Relaxed structures: CoFeNiO4

In CoFeNiO4, one Ni atom in 4 was replaced by Mn, Zn or Pd. All runs used one cell of 28 atoms, in which the atoms and the lattice relaxed.

CoFeNiO4 (Imma), spin-polarized, relaxed in PBEsol (doubtful):
{"group": "Imma", "cell": {"a": 5.673, "b": 5.717, "c": 8.123}, "sites": [["Co", "4b", 0, 0, 0.5], ["Fe", "4e", 0, 0.25, 0.1342], ["Ni", "4d", 0.25, 0.25, 0.75], ["O", "8h", 0, 0.0139, 0.7333], ["O", "8i", 0.2247, 0.25, 0.505]]}

Mn substituting for Ni in CoFeNiO4 (Imma), 1 in 4, spin-polarized, relaxed in PBEsol (doubtful):
{"group": "P2/m", "cell": {"a": 5.708, "b": 5.722, "c": 8.133, "beta": 90.74}, "sites": [["Co", "4o", 0.2551, 0.2502, 0.7501], ["Fe", "2m", 0.2446, 0, 0.383], ["Fe", "2n", 0.2452, 0.5, 0.1259], ["Mn", "1d", 0.5, 0, 0], ["Ni", "1a", 0, 0, 0], ["Ni", "1f", 0, 0.5, 0.5], ["Ni", "1h", 0.5, 0.5, 0.5], ["O", "2m", 0.0353, 0, 0.7522], ["O", "2m", 0.4826, 0, 0.762], ["O", "2n", 0.031, 0.5, 0.7442], ["O", "2n", 0.4794, 0.5, 0.7423], ["O", "4o", 0.2511, 0.2633, 0.516], ["O", "4o", 0.2622, 0.2344, 0.9846]]}

Mn substituting for Ni in CoFeNiO4 (Imma), 1 in 4, spin-polarized, relaxed in r2SCAN (doubtful):
{"group": "P2/m", "cell": {"a": 5.924, "b": 5.837, "c": 8.368, "beta": 90.3}, "sites": [["Co", "4o", 0.2463, 0.2469, 0.2541], ["Fe", "2m", 0.2484, 0, 0.6262], ["Fe", "2n", 0.2576, 0.5, 0.8719], ["Mn", "1d", 0.5, 0, 0], ["Ni", "1a", 0, 0, 0], ["Ni", "1f", 0, 0.5, 0.5], ["Ni", "1h", 0.5, 0.5, 0.5], ["O", "2m", 0.0136, 0, 0.2418], ["O", "2m", 0.4932, 0, 0.2292], ["O", "2n", 0.0096, 0.5, 0.2503], ["O", "2n", 0.4817, 0.5, 0.2554], ["O", "4o", 0.2503, 0.2589, 0.493], ["O", "4o", 0.2673, 0.2284, 0.0036]]}

Zn substituting for Ni in CoFeNiO4 (Imma), 1 in 4, spin-polarized, relaxed in PBEsol (doubtful):
{"group": "P2/m", "cell": {"a": 5.696, "b": 5.726, "c": 8.167, "beta": 90.33}, "sites": [["Co", "4o", 0.2465, 0.2504, 0.2518], ["Fe", "2m", 0.2506, 0, 0.6143], ["Fe", "2n", 0.2519, 0.5, 0.8827], ["Ni", "1a", 0, 0, 0], ["Ni", "1f", 0, 0.5, 0.5], ["Ni", "1h", 0.5, 0.5, 0.5], ["O", "2m", 0.0227, 0, 0.2466], ["O", "2m", 0.469, 0, 0.2531], ["O", "2n", 0.0226, 0.5, 0.2577], ["O", "2n", 0.4725, 0.5, 0.2559], ["O", "4o", 0.2395, 0.242, 0.0199], ["O", "4o", 0.249, 0.265, 0.4837], ["Zn", "1d", 0.5, 0, 0]]}

Zn substituting for Ni in CoFeNiO4 (Imma), 1 in 4, spin-polarized, relaxed in r2SCAN (doubtful):
{"group": "P2/m", "cell": {"a": 5.766, "b": 5.762, "c": 8.285, "beta": 90.02}, "sites": [["Co", "4o", 0.25, 0.2503, 0.7494], ["Fe", "2m", 0.2504, 0, 0.3834], ["Fe", "2n", 0.247, 0.5, 0.1179], ["Ni", "1a", 0, 0, 0], ["Ni", "1f", 0, 0.5, 0.5], ["Ni", "1h", 0.5, 0.5, 0.5], ["O", "2m", 0.0258, 0, 0.7513], ["O", "2m", 0.4738, 0, 0.748], ["O", "2n", 0.0271, 0.5, 0.7477], ["O", "2n", 0.4741, 0.5, 0.7486], ["O", "4o", 0.2478, 0.2444, 0.9797], ["O", "4o", 0.2497, 0.2583, 0.5203], ["Zn", "1d", 0.5, 0, 0]]}

Pd substituting for Ni in CoFeNiO4 (Imma), 1 in 4, spin-polarized, relaxed in PBEsol (doubtful):
{"group": "P2/m", "cell": {"a": 5.716, "b": 5.736, "c": 8.231, "beta": 90.34}, "sites": [["Co", "4o", 0.2472, 0.2515, 0.2546], ["Fe", "2m", 0.25, 0, 0.6128], ["Fe", "2n", 0.247, 0.5, 0.8789], ["Ni", "1a", 0, 0, 0], ["Ni", "1f", 0, 0.5, 0.5], ["Ni", "1h", 0.5, 0.5, 0.5], ["O", "2m", 0.0259, 0, 0.2501], ["O", "2m", 0.4705, 0, 0.2565], ["O", "2n", 0.0241, 0.5, 0.2591], ["O", "2n", 0.4742, 0.5, 0.2574], ["O", "4o", 0.2423, 0.2459, 0.0236], ["O", "4o", 0.2499, 0.2657, 0.4845], ["Pd", "1d", 0.5, 0, 0]]}

Pd substituting for Ni in CoFeNiO4 (Imma), 1 in 4, spin-polarized, relaxed in r2SCAN (doubtful):
{"group": "P2/m", "cell": {"a": 5.783, "b": 5.784, "c": 8.337, "beta": 90.25}, "sites": [["Co", "4o", 0.2476, 0.2518, 0.2528], ["Fe", "2m", 0.2499, 0, 0.6146], ["Fe", "2n", 0.2458, 0.5, 0.8808], ["Ni", "1a", 0, 0, 0], ["Ni", "1f", 0, 0.5, 0.5], ["Ni", "1h", 0.5, 0.5, 0.5], ["O", "2m", 0.0235, 0, 0.2482], ["O", "2m", 0.4721, 0, 0.2573], ["O", "2n", 0.0268, 0.5, 0.2543], ["O", "2n", 0.472, 0.5, 0.2527], ["O", "4o", 0.2431, 0.2495, 0.0229], ["O", "4o", 0.2491, 0.2592, 0.48], ["Pd", "1d", 0.5, 0, 0]]}
